Relaxed structures from a DFT study of N on Ge's site next to Si on Ge's site in Ge (Fd-3m)

They can include metastable forms and reference structures, such as a clean host or a free molecule. Learned potentials proposed many of the starting structures, and made any amorphous part.

A periodic cell (Ge214NSi, net moment 1 μB), relaxed in HSE06:
216
Lattice="-16.9712 0.0001 0 -0.0001 16.9732 0 0 0 -16.9735" pbc="T T T"
Ge -2.102 9.371 -16.417
Ge -4.83 11.995 -16.361
Ge -10.592 0.713 -16.265
Ge -4.935 0.693 -16.276
Ge -7.766 3.541 -16.272
Ge -2.117 3.546 -16.268
Ge -13.433 3.556 -16.265
Ge -16.276 6.397 -16.278
Ge -10.607 6.375 -16.271
Ge -4.933 6.39 -16.275
Ge -13.452 9.209 -16.274
Ge -7.765 9.201 -16.272
Ge -16.299 12.03 -16.301
Ge -10.601 12.026 -16.267
Ge -7.755 14.841 -16.276
Ge -2.07 14.841 -16.269
Ge -16.244 0.735 -16.247
Ge -13.412 14.866 -16.246
Ge -12.015 2.131 -14.853
Ge -6.355 2.115 -14.864
Ge -14.857 4.975 -14.859
Ge -9.192 4.951 -14.86
Ge -3.532 4.965 -14.861
Ge -12.031 7.788 -14.863
Ge -6.359 7.783 -14.855
Ge -0.723 7.88 -14.945
Ge -14.873 10.623 -14.875
Ge -9.183 10.611 -14.859
Ge -3.519 10.603 -14.851
Ge -6.287 13.427 -14.926
Ge -3.523 16.247 -14.87
Ge -9.174 16.263 -14.857
Ge -0.703 2.138 -14.845
Ge -12.006 13.442 -14.843
Ge -0.671 13.452 -14.83
Ge -14.838 16.277 -14.839
Ge -2.116 6.423 -13.49
Ge -16.272 9.209 -13.453
Ge -13.451 12.034 -13.452
Ge -7.733 12.025 -13.479
Ge -13.426 0.718 -13.428
Ge -7.768 0.708 -13.439
Ge -2.11 0.697 -13.449
Ge -10.603 3.541 -13.437
Ge -4.941 3.536 -13.449
Ge -16.263 3.556 -13.434
Ge -13.437 6.376 -13.439
Ge -7.778 6.366 -13.446
Ge -10.611 9.202 -13.447
Ge -4.942 9.194 -13.44
Ge -2.111 12.034 -13.442
Ge -4.936 14.844 -13.45
Ge -16.244 14.866 -13.413
Ge -10.59 14.854 -13.432
Ge -14.851 2.131 -12.017
Ge -9.19 2.12 -12.025
Ge -3.531 2.112 -12.036
Ge -6.364 4.944 -12.035
Ge -12.024 4.954 -12.025
Ge -0.714 4.984 -12.044
Ge -14.861 7.788 -12.032
Ge -9.199 7.78 -12.035
Ge -3.531 7.783 -12.027
Ge -12.036 10.613 -12.038
Ge -6.356 10.611 -12.03
Ge -0.707 10.616 -12.024
Ge -14.841 13.442 -12.007
Ge -9.166 13.432 -12.038
Ge -3.528 13.438 -12.022
Ge -12.015 16.266 -12.016
Ge -6.356 16.257 -12.031
Ge -0.702 16.272 -12.011
Ge -16.263 0.713 -10.593
Ge -10.603 0.708 -10.604
Ge -4.942 0.7 -10.612
Ge -13.436 3.541 -10.604
Ge -7.777 3.534 -10.611
Ge -2.116 3.53 -10.62
Ge -16.269 6.375 -10.608
Ge -10.61 6.368 -10.611
Ge -4.948 6.357 -10.621
Ge -13.446 9.202 -10.612
Ge -7.784 9.196 -10.623
Ge -2.12 9.198 -10.609
Ge -16.265 12.026 -10.602
Ge -10.618 12.027 -10.62
Ge -4.945 12.024 -10.609
Ge -7.769 14.848 -10.607
Ge -13.431 14.854 -10.591
Ge -2.118 14.852 -10.602
Ge -12.024 2.12 -9.191
Ge -6.364 2.112 -9.2
Ge -0.713 2.108 -9.166
Ge -9.197 4.947 -9.198
Ge -3.538 4.938 -9.205
Ge -14.858 4.951 -9.193
Ge -12.033 7.78 -9.2
Ge -6.373 7.771 -9.213
Ge -0.711 7.786 -9.188
Ge -14.857 10.611 -9.184
Ge -9.207 10.605 -9.208
Ge -3.536 10.608 -9.192
Ge -12.036 13.432 -9.167
Ge -6.358 13.434 -9.187
Ge -0.711 13.434 -9.184
Ge -14.855 16.263 -9.175
Ge -9.192 16.259 -9.193
Ge -3.533 16.261 -9.184
Ge -13.437 0.708 -7.769
Ge -7.778 0.7 -7.779
Ge -16.27 3.541 -7.767
Ge -10.61 3.534 -7.778
Ge -4.948 3.523 -7.785
Ge -13.444 6.366 -7.779
Ge -7.783 6.36 -7.784
Ge -2.126 6.355 -7.79
Ge -16.27 9.201 -7.766
Ge -10.622 9.196 -7.785
Ge -4.961 9.183 -7.798
Ge -7.792 12.019 -7.793
Ge -2.125 12.019 -7.769
Ge -16.274 14.841 -7.756
Ge -10.606 14.848 -7.77
Ge -4.942 14.847 -7.766
Ge -2.118 0.663 -7.73
Ge -13.477 12.025 -7.734
Ge -14.862 2.115 -6.355
Ge -9.199 2.112 -6.365
Ge -3.531 2.117 -6.358
Ge -12.033 4.944 -6.365
Ge -6.372 4.933 -6.373
Ge -0.711 4.964 -6.353
Ge -14.853 7.784 -6.36
Ge -9.212 7.771 -6.373
Ge -3.561 7.759 -6.387
Ge -12.029 10.611 -6.356
Ge -6.391 10.582 -6.391
Ge -9.186 13.434 -6.358
Ge -12.029 16.257 -6.357
Ge -6.361 16.264 -6.362
Ge -0.727 10.599 -6.344
Ge -14.924 13.427 -6.288
Ge -3.545 13.416 -6.344
Ge -0.719 16.183 -6.279
Ge -4.96 6.349 -4.961
Ge -7.797 9.183 -4.961
Ge -2.158 9.176 -4.968
Ge -4.975 11.987 -4.976
Ge -16.274 0.693 -4.935
Ge -10.61 0.7 -4.942
Ge -4.947 0.705 -4.947
Ge -13.447 3.536 -4.941
Ge -7.784 3.523 -4.948
Ge -2.12 3.538 -4.945
Ge -16.273 6.39 -4.934
Ge -10.62 6.357 -4.948
Ge -13.439 9.194 -4.943
Ge -10.607 12.024 -4.946
Ge -13.448 14.844 -4.937
Ge -7.765 14.847 -4.942
Ge -16.359 11.995 -4.831
Ge -2.14 14.73 -4.816
Ge -6.386 7.759 -3.561
Ge -3.561 10.592 -3.562
Ge -12.034 2.112 -3.531
Ge -6.357 2.117 -3.532
Ge -0.707 2.123 -3.528
Ge -9.204 4.938 -3.538
Ge -14.859 4.965 -3.532
Ge -3.534 4.957 -3.535
Ge -12.025 7.783 -3.532
Ge -0.723 7.821 -3.529
Ge -14.849 10.603 -3.52
Ge -9.191 10.608 -3.536
Ge -12.021 13.438 -3.528
Ge -6.343 13.416 -3.545
Ge -14.868 16.247 -3.524
Ge -9.183 16.261 -3.533
Ge -3.53 16.268 -3.53
Ge -0.828 13.276 -3.201
Ge -4.967 9.177 -2.158
Ge -13.447 0.697 -2.11
Ge -7.729 0.663 -2.118
Ge -2.111 0.704 -2.111
Ge -16.266 3.546 -2.118
Ge -10.619 3.53 -2.116
Ge -4.944 3.538 -2.121
Ge -13.489 6.423 -2.116
Ge -7.789 6.355 -2.126
Ge -2.125 6.385 -2.125
Ge -10.608 9.198 -2.12
Ge -16.415 9.371 -2.103
Ge -13.44 12.034 -2.112
Ge -7.768 12.019 -2.125
Ge -4.815 14.73 -2.14
Ge -16.267 14.841 -2.07
Ge -10.601 14.852 -2.118
N -1.75 12.288 -1.75
Si -0.872 10.996 -0.872
Ge -3.2 13.276 -0.828
Ge -14.843 2.138 -0.703
Ge -9.165 2.108 -0.713
Ge -3.528 2.123 -0.707
Ge -12.043 4.984 -0.714
Ge -6.352 4.964 -0.711
Ge -0.712 4.967 -0.712
Ge -9.186 7.786 -0.711
Ge -3.529 7.821 -0.723
Ge -14.943 7.88 -0.723
Ge -12.022 10.616 -0.706
Ge -6.343 10.6 -0.727
Ge -9.183 13.434 -0.711
Ge -14.829 13.452 -0.671
Ge -6.278 16.183 -0.719
Ge -12.01 16.272 -0.702
Ge -0.679 16.293 -0.679

A periodic cell (Ge214NSi, charge +1), relaxed in HSE06:
216
Lattice="-16.9712 0.0001 0 -0.0001 16.9732 0 0 0 -16.9735" pbc="T T T"
Ge -16.267 0.702 -16.263
Ge -10.607 0.707 -16.266
Ge -4.946 0.71 -16.266
Ge -13.434 3.534 -16.268
Ge -7.777 3.537 -16.266
Ge -16.257 6.367 -16.267
Ge -10.604 6.369 -16.266
Ge -4.943 6.372 -16.26
Ge -2.122 9.193 -16.262
Ge -10.613 12.02 -16.263
Ge -4.948 12.03 -16.267
Ge -13.438 14.849 -16.264
Ge -7.781 14.854 -16.268
Ge -2.118 3.567 -16.237
Ge -13.48 9.194 -16.222
Ge -7.748 9.197 -16.237
Ge -16.274 12.013 -16.249
Ge -2.122 14.807 -16.222
Ge -14.846 4.95 -14.855
Ge -12.022 7.782 -14.851
Ge -0.695 7.787 -14.853
Ge -3.528 10.621 -14.853
Ge -6.365 13.441 -14.855
Ge -3.533 16.266 -14.851
Ge -12.021 2.118 -14.849
Ge -6.361 2.126 -14.849
Ge -0.708 2.121 -14.85
Ge -9.188 4.954 -14.849
Ge -3.538 4.999 -14.804
Ge -6.316 7.777 -14.804
Ge -14.925 10.601 -14.777
Ge -9.193 10.607 -14.85
Ge -12.032 13.431 -14.845
Ge -0.714 13.362 -14.777
Ge -14.856 16.255 -14.845
Ge -9.196 16.266 -14.849
Ge -13.439 0.702 -13.434
Ge -7.776 0.707 -13.434
Ge -2.12 0.706 -13.436
Ge -16.257 3.531 -13.445
Ge -10.607 3.539 -13.434
Ge -4.942 3.544 -13.431
Ge -13.435 6.367 -13.445
Ge -7.771 6.373 -13.431
Ge -2.083 6.43 -13.382
Ge -10.608 9.195 -13.436
Ge -4.885 9.233 -13.382
Ge -13.453 12.013 -13.427
Ge -7.784 12.03 -13.445
Ge -16.274 14.835 -13.427
Ge -10.613 14.848 -13.434
Ge -4.948 14.852 -13.445
Ge -16.387 9.194 -13.314
Ge -2.121 11.9 -13.315
Ge -14.851 2.122 -12.022
Ge -9.178 2.137 -12.02
Ge -3.532 2.122 -12.022
Ge -0.7 4.942 -12.03
Ge -12.025 4.957 -12.023
Ge -6.306 5.008 -12.027
Ge -14.848 7.787 -12.035
Ge -9.192 7.783 -12.022
Ge -12.024 10.606 -12.021
Ge -6.373 10.615 -12.03
Ge -14.925 13.362 -12.016
Ge -9.193 13.435 -12.022
Ge -3.528 13.439 -12.036
Ge -12.044 16.243 -12.018
Ge -6.358 16.262 -12.023
Ge -0.709 16.263 -12.021
Ge -3.336 7.979 -11.863
Si -0.958 10.357 -11.771
N -2.059 9.256 -10.671
Ge -16.266 0.706 -10.61
Ge -10.61 0.704 -10.61
Ge -4.947 0.707 -10.609
Ge -2.119 3.538 -10.611
Ge -13.465 3.567 -10.612
Ge -7.744 3.571 -10.608
Ge -16.32 6.43 -10.647
Ge -10.607 6.368 -10.609
Ge -4.869 6.446 -10.58
Ge -13.44 9.194 -10.608
Ge -7.776 9.196 -10.611
Ge -16.387 11.9 -10.609
Ge -10.608 12.021 -10.61
Ge -4.886 11.967 -10.647
Ge -13.48 14.807 -10.608
Ge -7.748 14.822 -10.612
Ge -2.122 14.847 -10.608
Ge -0.867 7.979 -9.394
Ge -3.336 10.449 -9.394
Ge -12.035 2.137 -9.198
Ge -6.36 2.124 -9.197
Ge -0.708 2.122 -9.197
Ge -3.536 4.945 -9.193
Ge -14.898 4.999 -9.191
Ge -9.19 4.955 -9.197
Ge -12.022 7.783 -9.197
Ge -6.369 7.779 -9.193
Ge -14.848 10.621 -9.202
Ge -9.192 10.608 -9.197
Ge -12.022 13.437 -9.197
Ge -6.316 13.389 -9.191
Ge -0.695 13.439 -9.202
Ge -14.85 16.266 -9.197
Ge -9.178 16.253 -9.198
Ge -3.533 16.266 -9.197
Ge -2.15 6.446 -7.86
Ge -4.869 9.165 -7.86
Ge -13.436 0.71 -7.784
Ge -7.776 0.707 -7.784
Ge -2.12 0.707 -7.783
Ge -16.27 3.544 -7.787
Ge -10.607 3.539 -7.784
Ge -4.953 3.535 -7.777
Ge -13.441 6.372 -7.787
Ge -7.78 6.362 -7.777
Ge -16.32 9.233 -7.844
Ge -10.607 9.195 -7.783
Ge -13.435 12.03 -7.781
Ge -7.771 12.017 -7.787
Ge -2.083 11.967 -7.844
Ge -4.943 14.846 -7.787
Ge -16.257 14.853 -7.781
Ge -10.604 14.851 -7.784
Ge -14.853 2.126 -6.368
Ge -9.193 2.121 -6.367
Ge -3.532 2.124 -6.369
Ge -6.365 4.95 -6.364
Ge -12.025 4.954 -6.368
Ge -0.703 5.008 -6.423
Ge -14.898 7.777 -6.414
Ge -9.19 7.783 -6.369
Ge -3.536 7.779 -6.36
Ge -12.025 10.608 -6.372
Ge -6.307 10.613 -6.423
Ge -0.7 10.615 -6.356
Ge -14.846 13.441 -6.364
Ge -9.188 13.434 -6.368
Ge -3.538 13.389 -6.414
Ge -12.019 16.268 -6.366
Ge -6.361 16.263 -6.368
Ge -0.707 16.262 -6.372
Ge -16.267 0.707 -4.953
Ge -10.606 0.708 -4.951
Ge -4.945 0.707 -4.953
Ge -13.436 3.537 -4.952
Ge -2.121 3.571 -4.985
Ge -16.27 6.373 -4.958
Ge -10.607 6.369 -4.953
Ge -13.465 9.197 -4.981
Ge -7.744 9.194 -4.985
Ge -2.119 9.196 -4.953
Ge -10.607 12.02 -4.953
Ge -4.942 12.017 -4.958
Ge -2.118 14.822 -4.981
Ge -7.777 14.851 -4.952
Ge -7.779 3.535 -4.95
Ge -4.953 6.362 -4.949
Ge -16.257 12.03 -4.945
Ge -13.434 14.854 -4.948
Ge -0.71 2.137 -3.551
Ge -12.035 7.784 -3.551
Ge -9.178 10.606 -3.551
Ge -3.531 16.253 -3.551
Ge -12.021 2.122 -3.536
Ge -6.362 2.121 -3.536
Ge -14.853 4.954 -3.54
Ge -9.193 4.953 -3.536
Ge -3.532 4.954 -3.539
Ge -6.36 7.783 -3.539
Ge -0.708 7.783 -3.536
Ge -14.852 10.607 -3.536
Ge -3.532 10.607 -3.536
Ge -12.021 13.435 -3.533
Ge -6.361 13.434 -3.54
Ge -0.708 13.435 -3.536
Ge -14.852 16.266 -3.533
Ge -9.193 16.266 -3.536
Ge -13.436 0.707 -2.121
Ge -7.778 0.708 -2.122
Ge -2.119 0.704 -2.118
Ge -16.267 3.539 -2.121
Ge -10.606 3.537 -2.122
Ge -4.945 3.539 -2.121
Ge -13.436 6.369 -2.124
Ge -7.776 6.369 -2.121
Ge -2.12 6.368 -2.122
Ge -16.266 9.195 -2.12
Ge -10.61 9.196 -2.118
Ge -4.947 9.195 -2.122
Ge -13.439 12.02 -2.116
Ge -7.776 12.02 -2.121
Ge -2.12 12.021 -2.12
Ge -16.267 14.848 -2.116
Ge -10.607 14.851 -2.121
Ge -4.946 14.851 -2.124
Ge -14.852 2.119 -0.707
Ge -9.193 2.122 -0.707
Ge -3.531 2.137 -0.694
Ge -12.019 4.952 -0.709
Ge -6.361 4.954 -0.704
Ge -0.707 4.957 -0.703
Ge -14.85 7.782 -0.707
Ge -9.177 7.784 -0.694
Ge -3.533 7.783 -0.707
Ge -12.044 10.603 -0.684
Ge -6.358 10.608 -0.703
Ge -0.709 10.606 -0.704
Ge -14.856 13.431 -0.696
Ge -9.196 13.435 -0.707
Ge -3.533 13.437 -0.707
Ge -0.712 16.243 -0.684
Ge -12.023 16.265 -0.706
Ge -6.363 16.268 -0.709

A periodic cell (Ge214NSi, charge -1), relaxed in HSE06:
216
Lattice="-16.9712 0.0001 0 -0.0001 16.9732 0 0 0 -16.9735" pbc="T T T"
Ge -1.759 9.335 -16.368
Si -16.393 11.6 -16.397
Ge -16.274 0.684 -16.276
Ge -10.628 0.672 -16.276
Ge -4.937 0.689 -16.274
Ge -13.427 3.515 -16.263
Ge -2.114 3.534 -16.268
Ge -7.747 3.55 -16.275
Ge -10.59 6.357 -16.261
Ge -4.855 6.46 -16.287
Ge -7.762 9.203 -16.276
Ge -10.607 12.016 -16.267
Ge -4.903 12.057 -16.321
Ge -13.538 14.743 -16.288
Ge -7.767 14.845 -16.274
Ge -2.139 14.78 -16.318
Ge -16.232 6.336 -16.234
Ge -13.409 9.174 -16.225
Ge -3.409 10.643 -14.967
Ge -0.691 13.251 -15.022
Ge -12.017 2.098 -14.85
Ge -6.348 2.115 -14.862
Ge -0.703 2.108 -14.857
Ge -9.173 4.944 -14.851
Ge -3.519 4.969 -14.865
Ge -6.337 7.793 -14.866
Ge -14.853 10.599 -14.855
Ge -9.183 10.606 -14.855
Ge -12.038 13.424 -14.862
Ge -6.339 13.424 -14.872
Ge -14.864 16.231 -14.867
Ge -3.512 16.227 -14.877
Ge -9.19 16.255 -14.86
Ge -14.828 4.918 -14.831
Ge -11.991 7.763 -14.83
Ge -0.655 7.772 -14.836
Ge -2.12 0.684 -13.455
Ge -4.939 3.544 -13.454
Ge -4.864 9.212 -13.523
Ge -7.762 12.022 -13.452
Ge -16.286 14.743 -13.541
Ge -10.615 14.843 -13.453
Ge -13.444 0.679 -13.446
Ge -7.776 0.706 -13.449
Ge -16.26 3.515 -13.429
Ge -10.6 3.526 -13.44
Ge -13.422 6.353 -13.424
Ge -7.754 6.37 -13.444
Ge -2.106 6.372 -13.443
Ge -16.222 9.174 -13.412
Ge -10.586 9.19 -13.427
Ge -13.438 12.01 -13.44
Ge -2.102 12.026 -13.444
Ge -4.943 14.846 -13.448
Ge -6.315 10.606 -12.069
Ge -0.701 16.204 -12.08
Ge -14.848 2.098 -12.019
Ge -9.187 2.116 -12.024
Ge -3.524 2.121 -12.041
Ge -12.011 4.939 -12.013
Ge -6.351 4.95 -12.026
Ge -0.694 4.953 -12.027
Ge -14.827 7.763 -11.993
Ge -9.171 7.777 -12.017
Ge -3.521 7.791 -12.039
Ge -12.024 10.595 -12.026
Ge -0.696 10.596 -12.029
Ge -14.859 13.424 -12.04
Ge -9.195 13.428 -12.038
Ge -3.526 13.436 -12.032
Ge -12.023 16.253 -12.025
Ge -6.361 16.264 -12.037
Ge -16.273 0.672 -10.63
Ge -10.61 0.703 -10.612
Ge -4.95 0.715 -10.625
Ge -13.438 3.527 -10.602
Ge -7.775 3.539 -10.612
Ge -2.117 3.542 -10.618
Ge -16.259 6.357 -10.592
Ge -10.599 6.366 -10.601
Ge -4.94 6.378 -10.618
Ge -13.425 9.19 -10.588
Ge -7.749 9.202 -10.624
Ge -2.114 9.195 -10.607
Ge -16.264 12.016 -10.609
Ge -10.616 12.02 -10.618
Ge -4.94 12.021 -10.618
Ge -13.451 14.843 -10.617
Ge -2.118 14.847 -10.614
Ge -7.785 14.852 -10.625
Ge -12.022 2.116 -9.189
Ge -6.361 2.125 -9.198
Ge -0.704 2.126 -9.204
Ge -14.848 4.944 -9.174
Ge -9.187 4.951 -9.189
Ge -3.526 4.963 -9.197
Ge -12.016 7.777 -9.172
Ge -6.352 7.787 -9.192
Ge -0.704 7.781 -9.185
Ge -14.853 10.606 -9.185
Ge -9.202 10.606 -9.204
Ge -3.53 10.61 -9.192
Ge -12.036 13.428 -9.196
Ge -6.371 13.437 -9.212
Ge -0.708 13.432 -9.192
Ge -14.858 16.255 -9.191
Ge -9.196 16.263 -9.198
Ge -3.535 16.276 -9.211
Ge -13.447 0.707 -7.778
Ge -7.783 0.711 -7.785
Ge -2.124 0.72 -7.792
Ge -10.61 3.539 -7.776
Ge -4.95 3.55 -7.787
Ge -13.442 6.37 -7.756
Ge -7.777 6.375 -7.779
Ge -2.121 6.377 -7.764
Ge -16.273 9.203 -7.764
Ge -10.622 9.202 -7.75
Ge -4.943 9.201 -7.77
Ge -13.45 12.023 -7.763
Ge -7.795 12.027 -7.796
Ge -2.123 12.025 -7.769
Ge -16.271 14.846 -7.769
Ge -10.623 14.852 -7.787
Ge -4.959 14.862 -7.803
Ge -16.273 3.55 -7.749
Ge -9.197 2.125 -6.363
Ge -3.535 2.138 -6.373
Ge -12.024 4.95 -6.352
Ge -6.362 4.962 -6.364
Ge -9.19 7.787 -6.353
Ge -6.38 10.621 -6.381
Ge -9.211 13.437 -6.372
Ge -3.554 13.456 -6.382
Ge -12.035 16.264 -6.363
Ge -6.37 16.272 -6.371
Ge -0.722 16.274 -6.374
Ge -14.86 2.115 -6.349
Ge -0.704 5 -6.312
Ge -14.863 7.793 -6.338
Ge -3.522 7.798 -6.341
Ge -12.067 10.606 -6.316
Ge -0.712 10.613 -6.34
Ge -14.87 13.424 -6.34
Ge -10.623 0.715 -4.951
Ge -4.958 0.728 -4.96
Ge -7.786 3.55 -4.951
Ge -4.979 12.046 -4.98
Ge -7.802 14.862 -4.96
Ge -2.141 14.868 -4.968
Ge -16.271 0.689 -4.938
Ge -13.452 3.545 -4.94
Ge -2.118 3.542 -4.943
Ge -10.616 6.378 -4.941
Ge -4.946 6.374 -4.947
Ge -16.284 6.46 -4.857
Ge -13.52 9.212 -4.865
Ge -7.768 9.201 -4.944
Ge -2.158 9.25 -4.905
Ge -10.616 12.021 -4.941
Ge -16.319 12.057 -4.904
Ge -13.446 14.847 -4.944
Ge -6.381 13.456 -3.555
Ge -3.553 16.28 -3.554
Ge -12.039 2.121 -3.525
Ge -6.371 2.138 -3.536
Ge -0.709 2.116 -3.529
Ge -14.863 4.969 -3.52
Ge -9.195 4.962 -3.527
Ge -3.532 4.958 -3.532
Ge -12.037 7.791 -3.522
Ge -6.34 7.798 -3.523
Ge -9.19 10.61 -3.53
Ge -3.528 10.743 -3.528
Ge -12.03 13.436 -3.527
Ge -0.844 13.409 -3.511
Ge -14.875 16.227 -3.513
Ge -9.209 16.276 -3.536
Ge -0.734 7.921 -3.395
Ge -14.964 10.643 -3.41
Ge -4.904 9.25 -2.159
Ge -13.452 0.684 -2.12
Ge -7.79 0.72 -2.124
Ge -2.121 0.691 -2.122
Ge -16.265 3.534 -2.114
Ge -10.616 3.542 -2.118
Ge -4.942 3.542 -2.119
Ge -13.441 6.372 -2.106
Ge -7.762 6.377 -2.121
Ge -2.114 6.369 -2.115
Ge -10.605 9.195 -2.114
Ge -13.441 12.026 -2.103
Ge -7.768 12.025 -2.124
Ge -16.315 14.78 -2.14
Ge -10.612 14.847 -2.118
Ge -4.967 14.868 -2.142
Ge -1.976 11.848 -1.975
Ge -16.364 9.334 -1.76
Ge -3.511 13.41 -0.845
Ge -14.854 2.109 -0.704
Ge -9.203 2.126 -0.704
Ge -3.528 2.116 -0.71
Ge -12.024 4.953 -0.694
Ge -6.311 5 -0.704
Ge -0.695 4.956 -0.696
Ge -14.833 7.772 -0.655
Ge -9.183 7.781 -0.704
Ge -3.394 7.921 -0.735
Ge -12.026 10.597 -0.696
Ge -6.339 10.613 -0.713
Ge -15.019 13.252 -0.691
Ge -9.19 13.432 -0.709
Ge -12.078 16.204 -0.702
Ge -0.712 16.23 -0.713
Ge -6.373 16.274 -0.722
N -0.166 10.174 -0.168
